Relaxed structures: In0.125Ga0.875N/In0.25Ga0.75N on In0.125Ga0.875N(0001)

Each layer is strained to the substrate's lattice, and an alloy is one quasirandom cell.

A superlattice of the two layers (Ga38In10N48), relaxed in r2SCAN:
96
Lattice="6.454 0 0 -3.227 5.5893 0 0 0 31.846" pbc="T T T"
N 4.719 0.859 0.548
N 1.728 0.86 0.554
N 3.224 3.714 0.585
N -0.003 3.827 0.785
In -0.004 1.797 1.284
Ga 3.225 1.849 1.271
Ga -1.644 4.67 1.294
Ga 1.639 4.671 1.293
N -1.725 4.729 3.234
N 1.725 4.729 3.233
N 3.227 1.864 3.27
N 0 1.754 3.395
Ga 3.227 3.736 3.928
In 0 3.762 3.95
Ga 1.619 0.926 3.968
Ga 4.835 0.926 3.969
N 1.623 0.925 5.931
N 4.834 0.925 5.931
N 3.228 3.727 5.897
N 0.002 3.729 6.076
Ga 0.002 1.848 6.587
Ga 3.229 1.869 6.552
Ga -1.629 4.66 6.588
Ga 1.632 4.66 6.588
N 3.23 1.876 8.499
N -1.627 4.66 8.53
N 1.633 4.66 8.529
N 0.003 1.858 8.551
Ga 1.636 0.929 9.141
Ga 4.824 0.93 9.14
Ga 0.003 3.746 9.136
Ga 3.23 3.723 9.168
N 1.719 0.889 11.072
N 4.744 0.889 11.07
N 3.231 3.721 11.12
N 0.005 3.838 11.088
Ga -1.618 4.673 11.739
Ga 1.627 4.674 11.739
In 0.004 1.855 11.792
Ga 3.232 1.862 11.771
N 3.233 1.878 13.745
N -1.71 4.718 13.687
N 1.719 4.72 13.688
N 0.003 1.769 13.913
Ga 1.647 0.918 14.419
Ga 4.816 0.917 14.428
Ga 3.23 3.741 14.405
In 0.005 3.787 14.468
N 1.738 0.869 16.355
N 4.73 0.868 16.37
N 3.23 3.722 16.406
N 0.007 3.84 16.579
In 0.011 1.814 17.083
Ga 3.229 1.853 17.089
Ga -1.63 4.681 17.096
Ga 1.64 4.677 17.114
N -1.707 4.738 19.03
N 3.223 1.863 19.097
N 1.714 4.726 19.06
N 0.015 1.77 19.186
Ga 3.245 3.75 19.714
Ga 1.603 0.92 19.796
Ga 4.857 0.94 19.761
In -0.012 3.758 19.801
N 3.337 3.786 21.649
N 4.936 0.983 21.691
N 1.526 0.87 21.768
N -0.089 3.675 21.931
Ga -0.006 1.84 22.488
In 3.231 1.874 22.48
Ga -1.635 4.658 22.491
In 1.654 4.665 22.526
N -0.014 1.846 24.499
N -1.643 4.651 24.477
N 3.22 1.869 24.611
N 1.618 4.651 24.649
Ga -0.028 3.726 25.149
Ga 1.606 0.913 25.153
Ga 4.826 0.93 25.199
Ga 3.233 3.723 25.22
N 1.696 0.874 27.091
N 4.742 0.886 27.124
N -0.02 3.824 27.109
N 3.226 3.717 27.168
In 0 1.851 27.843
Ga 3.215 1.851 27.794
Ga -1.629 4.665 27.783
Ga 1.608 4.662 27.765
N -1.717 4.71 29.728
N 1.703 4.706 29.718
N 3.218 1.866 29.774
N -0.004 1.76 29.959
Ga 3.219 3.731 30.431
Ga 1.639 0.909 30.463
Ga 4.804 0.907 30.453
In -0.006 3.778 30.517

A superlattice of the two layers (Ga38In10N48), relaxed in r2SCAN:
96
Lattice="6.454 0 0 -3.227 5.5893 0 0 0 31.846" pbc="T T T"
N -0.017 1.717 0.583
N -1.743 4.705 0.597
N 3.22 1.854 0.814
N 1.699 4.701 0.789
Ga 1.577 0.908 1.342
In -0.046 3.689 1.333
Ga 4.855 0.924 1.392
Ga 3.23 3.732 1.396
N 1.597 0.923 3.317
N 4.851 0.936 3.35
N 3.236 3.729 3.344
N -0.008 3.717 3.467
Ga 3.221 1.861 3.946
Ga 0.001 1.85 4.023
Ga -1.626 4.662 4.004
Ga 1.625 4.659 3.986
N 3.223 1.869 5.898
N -1.626 4.66 5.943
N 1.625 4.657 5.931
N 0.002 1.858 5.977
Ga 4.816 0.925 6.548
Ga 1.637 0.926 6.557
Ga 0.001 3.749 6.555
Ga 3.225 3.719 6.57
N 1.719 0.886 8.483
N 4.736 0.885 8.476
N 3.227 3.719 8.53
N 0.001 3.842 8.502
In -0.001 1.853 9.181
Ga 3.229 1.857 9.184
Ga -1.62 4.674 9.156
Ga 1.623 4.675 9.156
N -1.705 4.72 11.105
N 1.712 4.723 11.104
N 3.232 1.866 11.163
N 0.002 1.764 11.288
Ga 1.629 0.924 11.838
Ga 4.832 0.924 11.846
Ga 3.23 3.737 11.797
In 0.005 3.765 11.874
N 1.637 0.927 13.793
N 4.828 0.925 13.806
N 3.231 3.72 13.775
N 0.006 3.73 13.996
Ga 0.01 1.825 14.441
Ga 3.228 1.863 14.461
Ga -1.638 4.675 14.463
Ga 1.648 4.67 14.478
N 0.016 1.747 16.367
N 3.224 1.859 16.443
N -1.702 4.721 16.381
N 1.714 4.709 16.41
Ga 1.592 0.918 17.087
Ga 4.871 0.936 17.052
In -0.009 3.712 17.097
Ga 3.249 3.741 17.056
N 4.955 0.997 18.982
N 3.34 3.788 18.977
N 1.522 0.88 19.062
N -0.084 3.675 19.228
Ga 0 1.846 19.805
In 3.238 1.87 19.775
Ga -1.63 4.664 19.79
In 1.654 4.676 19.819
N -0.004 1.853 21.805
N -1.634 4.659 21.773
N 3.232 1.878 21.905
N 1.629 4.659 21.942
Ga 1.621 0.92 22.446
Ga -0.017 3.739 22.441
Ga 4.832 0.935 22.498
Ga 3.242 3.731 22.524
N 1.711 0.88 24.378
N 4.747 0.893 24.424
N -0.01 3.841 24.393
N 3.232 3.724 24.478
In 0.014 1.866 25.104
Ga 3.22 1.851 25.104
Ga -1.613 4.678 25.079
Ga 1.609 4.671 25.075
N -1.692 4.724 27.019
N 1.689 4.71 27.035
N 3.216 1.858 27.093
N 0.011 1.776 27.199
Ga 4.842 0.931 27.737
Ga 3.238 3.744 27.689
Ga 1.609 0.914 27.779
In -0.015 3.757 27.847
N 3.334 3.77 29.631
N 1.539 0.869 29.745
N 4.917 0.98 29.667
N -0.09 3.671 29.977
Ga -0.008 1.807 30.455
In 3.231 1.869 30.508
Ga -1.656 4.667 30.48
In 1.671 4.673 30.521
